Relaxed crystal structures

Nb7C2 (R-3m), relaxed in r2SCAN:
{"group": "R-3m", "cell": {"a": 3.136, "c": 49.303}, "sites": [["Nb", "3a", 0, 0, 0], ["Nb", "6c", 0, 0, 0.1921], ["Nb", "6c", 0, 0, 0.291], ["Nb", "6c", 0, 0, 0.4243], ["C", "6c", 0, 0, 0.1157]]}

Nb7C2 (Cmc21), relaxed in r2SCAN:
{"group": "Cmc2_1", "cell": {"a": 3.222, "b": 34.954, "c": 4.969}, "sites": [["Nb", "4a", 0, 0.5319, 0.1684], ["Nb", "4a", 0, 0.0948, 0.1556], ["Nb", "4a", 0, 0.6669, 0.25], ["Nb", "4a", 0, 0.2423, 0.3239], ["Nb", "4a", 0, 0.8187, 0.2583], ["Nb", "4a", 0, 0.3974, 0.173], ["Nb", "4a", 0, 0.9683, 0.1703], ["C", "4a", 0, 0.2887, 0.0431], ["C", "4a", 0, 0.8632, -0.0288]]}

Nb7C2 (C2/m), relaxed in r2SCAN:
{"group": "C2/m", "cell": {"a": 34.764, "b": 3.228, "c": 4.995, "beta": 89.68}, "sites": [["Nb", "4i", 0.5318, 0, 0.2483], ["Nb", "4i", 0.0951, 0, 0.2242], ["Nb", "4i", 0.6656, 0, 0.3124], ["Nb", "4i", 0.2416, 0, 0.2543], ["Nb", "4i", 0.8183, 0, 0.1869], ["Nb", "4i", 0.396, 0, 0.2557], ["Nb", "4i", 0.9682, 0, 0.2515], ["C", "4i", 0.2873, 0, 0.9699], ["C", "4i", 0.8638, 0, 0.4635]]}

Nb7C2 (I4/mmm), relaxed in r2SCAN:
{"group": "I4/mmm", "cell": {"a": 3.255, "c": 25.928}, "sites": [["Nb", "2a", 0, 0, 0], ["Nb", "4e", 0, 0, 0.4352], ["Nb", "4e", 0, 0, 0.126], ["Nb", "4e", 0, 0, 0.2904], ["C", "4e", 0, 0, 0.208]]}

Nb7C2 (C2/m), relaxed in r2SCAN:
{"group": "C2/m", "cell": {"a": 10.509, "b": 3.225, "c": 8.329, "beta": 94.87}, "sites": [["Nb", "2a", 0, 0, 0], ["Nb", "4i", 0.1463, 0, 0.4041], ["Nb", "4i", 0.5882, 0, 0.7208], ["Nb", "4i", 0.3072, 0, 0.892], ["C", "4i", 0.2176, 0, 0.6486]]}

Nb7C2 (Pmn21), relaxed in r2SCAN:
{"group": "Pmn2_1", "cell": {"a": 3.147, "b": 71.401, "c": 4.945}, "sites": [["Nb", "2a", 0, 0.6921, 0.3251], ["Nb", "2a", 0, 0.7376, 0.7544], ["Nb", "2a", 0, 0.7641, 0.2441], ["Nb", "2a", 0, 0.8154, 0.7312], ["Nb", "2a", 0, 0.8399, 0.2233], ["Nb", "2a", 0, 0.8921, 0.7393], ["Nb", "2a", 0, 0.9164, 0.248], ["Nb", "2a", 0, 0.9686, 0.732], ["Nb", "2a", 0, 0.993, 0.2233], ["Nb", "2a", 0, 0.0452, 0.7391], ["Nb", "2a", 0, 0.0695, 0.2479], ["Nb", "2a", 0, 0.1218, 0.7325], ["Nb", "2a", 0, 0.1461, 0.2236], ["Nb", "2a", 0, 0.1981, 0.7369], ["Nb", "2a", 0, 0.223, 0.2421], ["Nb", "2a", 0, 0.2727, 0.7612], ["Nb", "2a", 0, 0.3015, 0.3044], ["Nb", "2a", 0, 0.3384, 0.8119], ["Nb", "2a", 0, 0.3706, 0.3114], ["Nb", "2a", 0, 0.4028, 0.81], ["Nb", "2a", 0, 0.435, 0.3103], ["Nb", "2a", 0, 0.4675, 0.8101], ["Nb", "2a", 0, 0.5001, 0.3105], ["Nb", "2a", 0, 0.5324, 0.8101], ["Nb", "2a", 0, 0.5647, 0.3102], ["Nb", "2a", 0, 0.5973, 0.8104], ["Nb", "2a", 0, 0.6299, 0.311], ["Nb", "2a", 0, 0.662, 0.8112], ["C", "2a", 0, 0.7141, 0.0198], ["C", "2a", 0, 0.7898, 0.4928], ["C", "2a", 0, 0.8661, -0.0225], ["C", "2a", 0, 0.9427, 0.4937], ["C", "2a", 0, 0.0193, -0.0225], ["C", "2a", 0, 0.0958, 0.4938], ["C", "2a", 0, 0.1723, -0.0223], ["C", "2a", 0, 0.2485, 0.4926]]}

Nb7C2 (P21), relaxed in r2SCAN:
{"group": "P2_1", "cell": {"a": 5.444, "b": 4.929, "c": 41.485, "beta": 92.32}, "sites": [["Nb", "2a", 0.5836, 0.2597, 0.0195], ["Nb", "2a", 0.9288, 0.751, 0.0196], ["Nb", "2a", 0.0952, 0.2603, 0.056], ["Nb", "2a", 0.4404, 0.7518, 0.0562], ["Nb", "2a", 0.6078, 0.2515, 0.0951], ["Nb", "2a", 0.9536, 0.7607, 0.0953], ["Nb", "2a", 0.1197, 0.25, 0.1316], ["Nb", "2a", 0.4653, 0.7587, 0.132], ["Nb", "2a", 0.6337, 0.259, 0.1704], ["Nb", "2a", -0.0213, 0.7503, 0.1712], ["Nb", "2a", 0.1479, 0.263, 0.2069], ["Nb", "2a", 0.4912, 0.7585, 0.2082], ["Nb", "2a", 0.6676, 0.2591, 0.2449], ["Nb", "2a", 0.007, 0.7592, 0.2476], ["Nb", "2a", 0.186, 0.2308, 0.2798], ["Nb", "2a", 0.5176, 0.7292, 0.2864], ["Nb", "2a", 0.7435, 0.1939, 0.3156], ["Nb", "2a", 0.0346, 0.713, 0.3246], ["Nb", "2a", 0.3149, 0.2215, 0.345], ["Nb", "2a", 0.5963, 0.7186, 0.3609], ["Nb", "2a", 0.8874, 0.22, 0.3783], ["Nb", "2a", 0.1676, 0.7236, 0.3941], ["Nb", "2a", 0.4497, 0.2253, 0.4098], ["Nb", "2a", 0.7325, 0.7252, 0.4265], ["Nb", "2a", 0.0137, 0.2257, 0.4428], ["Nb", "2a", 0.2959, 0.7264, 0.4592], ["Nb", "2a", 0.5767, 0.2275, 0.4756], ["Nb", "2a", 0.8582, 0.726, 0.4916], ["C", "2a", 0.2561, 0.0055, 0.0194], ["C", "2a", 0.7682, 0.0057, 0.0562], ["C", "2a", 0.2804, 0.5059, 0.095], ["C", "2a", 0.7937, 0.5061, 0.1318], ["C", "2a", 0.3061, 0.0048, 0.1705], ["C", "2a", 0.8233, 0.0056, 0.2075], ["C", "2a", 0.3389, 0.5097, 0.2458], ["C", "2a", 0.862, 0.4992, 0.2828]]}

Nb7C2 (P21), relaxed in r2SCAN:
{"group": "P2_1", "cell": {"a": 7.811, "b": 4.97, "c": 8.348, "beta": 118.93}, "sites": [["Nb", "2a", 0.2093, 0.2268, 0.2461], ["Nb", "2a", 0.4905, 0.2482, 0.105], ["Nb", "2a", 0.7781, 0.25, 0.9525], ["Nb", "2a", 0.0588, 0.2877, 0.8148], ["Nb", "2a", 0.3469, 0.2705, 0.6813], ["Nb", "2a", 0.6424, 0.2487, 0.5272], ["Nb", "2a", 0.9415, 0.2745, 0.3808], ["C", "2a", 0.2776, 0.0072, 0.8567], ["C", "2a", 0.569, 0.0041, 0.7082]]}

Nb7C2 (C2/m), relaxed in r2SCAN:
{"group": "C2/m", "cell": {"a": 5.228, "b": 3.21, "c": 16.705, "beta": 95.64}, "sites": [["Nb", "2a", 0, 0, 0], ["Nb", "4i", 0.5331, 0, 0.1311], ["Nb", "4i", 0.0541, 0, 0.2747], ["Nb", "4i", 0.7661, 0, 0.4252], ["C", "4i", 0.4105, 0, 0.3507]]}

Nb7C2 (C2/m), no spin, relaxed in r2SCAN:
{"group": "C2/m", "cell": {"a": 5.238, "b": 3.207, "c": 33.39, "beta": 96.17}, "sites": [["Nb", "4i", 0.2718, 0, 0.0331], ["Nb", "4i", 0.8145, 0, 0.0998], ["Nb", "4i", 0.3522, 0, 0.1652], ["Nb", "4i", 0.8782, 0, 0.2371], ["Nb", "4i", 0.595, 0, 0.3125], ["Nb", "4i", 0.0527, 0, 0.3873], ["Nb", "4i", 0.7708, 0, 0.4627], ["C", "4i", 0.2372, 0, 0.2753], ["C", "4i", 0.4118, 0, 0.425]]}

Nb7C2 (C2/m), relaxed in r2SCAN:
{"group": "C2/m", "cell": {"a": 10.743, "b": 3.21, "c": 64.458, "beta": 92.6}, "sites": [["Nb", "4i", 0.6652, 0, 0.0139], ["Nb", "4i", 0.2763, 0, 0.0519], ["Nb", "4i", 0.8871, 0, 0.0898], ["Nb", "4i", 0.4975, 0, 0.1277], ["Nb", "4i", 0.1074, 0, 0.1657], ["Nb", "4i", 0.7169, 0, 0.2037], ["Nb", "4i", 0.3251, 0, 0.2416], ["Nb", "4i", 0.9293, 0, 0.2795], ["Nb", "4i", 0.5115, 0, 0.3165], ["Nb", "4i", 0.9459, 0, 0.024], ["Nb", "4i", 0.5571, 0, 0.062], ["Nb", "4i", 0.168, 0, 0.1], ["Nb", "4i", 0.7785, 0, 0.1381], ["Nb", "4i", 0.3885, 0, 0.1762], ["Nb", "4i", 0.9984, 0, 0.2144], ["Nb", "4i", 0.6073, 0, 0.2531], ["Nb", "4i", 0.2089, 0, 0.2931], ["Nb", "4i", 0.8174, 0, 0.3293], ["Nb", "4i", 0.4293, 0, 0.3623], ["Nb", "4i", 0.0351, 0, 0.3948], ["Nb", "4i", 0.6418, 0, 0.4272], ["Nb", "4i", 0.2458, 0, 0.4597], ["Nb", "4i", 0.8495, 0, 0.4919], ["Nb", "4i", 0.13, 0, 0.3461], ["Nb", "4i", 0.7314, 0, 0.3786], ["Nb", "4i", 0.3397, 0, 0.4109], ["Nb", "4i", 0.943, 0, 0.4434], ["Nb", "4i", 0.5478, 0, 0.4757], ["C", "4i", 0.3056, 0, 0.019], ["C", "4i", 0.9167, 0, 0.0569], ["C", "4i", 0.5276, 0, 0.0949], ["C", "4i", 0.1381, 0, 0.1329], ["C", "4i", 0.7481, 0, 0.1709], ["C", "4i", 0.3581, 0, 0.2089], ["C", "4i", 0.9663, 0, 0.2469], ["C", "4i", 0.5708, 0, 0.285]]}

Nb7C2 (P-1), relaxed in r2SCAN:
{"group": "P-1", "cell": {"a": 3.054, "b": 4.919, "c": 37.204, "alpha": 89.9, "beta": 88.99, "gamma": 89.43}, "sites": [["Nb", "2i", -0.0435, 0.2367, 0.3506], ["Nb", "2i", -0.0067, 0.7485, 0.4496], ["Nb", "2i", 0.1963, 0.7634, 0.2375], ["Nb", "2i", 0.2193, 0.2456, 0.1347], ["Nb", "2i", 0.2592, 0.7699, 0.9398], ["Nb", "2i", 0.2348, 0.73, 0.0884], ["Nb", "2i", 0.2817, 0.2484, 0.8375], ["Nb", "2i", 0.2554, 0.2534, 0.9861], ["Nb", "2i", 0.2089, 0.2366, 0.2814], ["Nb", "2i", 0.2988, 0.7339, 0.7912], ["Nb", "2i", 0.3445, 0.2655, 0.6875], ["Nb", "2i", 0.3599, 0.7527, 0.584], ["Nb", "2i", 0.3311, 0.2489, 0.4838], ["Nb", "2i", 0.288, 0.7415, 0.3824], ["C", "2i", 0.2092, 0.0092, 0.1856], ["C", "2i", 0.2429, 0.4877, 0.0369], ["C", "2i", 0.2726, 0.0132, 0.8882], ["C", "2i", 0.2966, 0.4937, 0.7394]]}

Nb7C2 (P-1), no spin, relaxed in r2SCAN:
{"group": "P-1", "cell": {"a": 3.057, "b": 4.922, "c": 74.233, "alpha": 90, "beta": 89.08, "gamma": 89.74}, "sites": [["Nb", "2i", 0.7462, 0.747, 0.0069], ["Nb", "2i", 0.7398, 0.2314, 0.0302], ["Nb", "2i", 0.2343, 0.7314, 0.0443], ["Nb", "2i", 0.2226, 0.2471, 0.0675], ["Nb", "2i", 0.7192, 0.7531, 0.0814], ["Nb", "2i", 0.7075, 0.2687, 0.1046], ["Nb", "2i", 0.202, 0.7687, 0.1187], ["Nb", "2i", 0.1957, 0.2529, 0.142], ["Nb", "2i", 0.6882, 0.7467, 0.1558], ["Nb", "2i", 0.6818, 0.2312, 0.1791], ["Nb", "2i", 0.1762, 0.7314, 0.1932], ["Nb", "2i", 0.1649, 0.2475, 0.2164], ["Nb", "2i", 0.6616, 0.7539, 0.2303], ["Nb", "2i", 0.6486, 0.2687, 0.2535], ["Nb", "2i", 0.1445, 0.7661, 0.2678], ["Nb", "2i", 0.1544, 0.2398, 0.2898], ["Nb", "2i", 0.6037, 0.7385, 0.3054], ["Nb", "2i", 0.9073, 0.242, 0.3245], ["Nb", "2i", 0.2392, 0.7452, 0.3405], ["Nb", "2i", 0.5928, 0.248, 0.3573], ["Nb", "2i", 0.9445, 0.748, 0.374], ["Nb", "2i", 0.2809, 0.2491, 0.3911], ["Nb", "2i", 0.6215, 0.7507, 0.4076], ["Nb", "2i", 0.9645, 0.2503, 0.4245], ["Nb", "2i", 0.3081, 0.7497, 0.4413], ["Nb", "2i", 0.6489, 0.2503, 0.4581], ["Nb", "2i", 0.9893, 0.7508, 0.4748], ["Nb", "2i", 0.3289, 0.2504, 0.4916], ["C", "2i", 0.2432, 0.4886, 0.0185], ["C", "2i", 0.7285, 0.9886, 0.056], ["C", "2i", 0.2132, 0.0115, 0.0929], ["C", "2i", 0.6987, 0.5115, 0.1304], ["C", "2i", 0.1851, 0.4884, 0.1674], ["C", "2i", 0.6707, 0.9885, 0.2049], ["C", "2i", 0.1547, 0.0116, 0.2419], ["C", "2i", 0.6504, 0.5093, 0.2795]]}
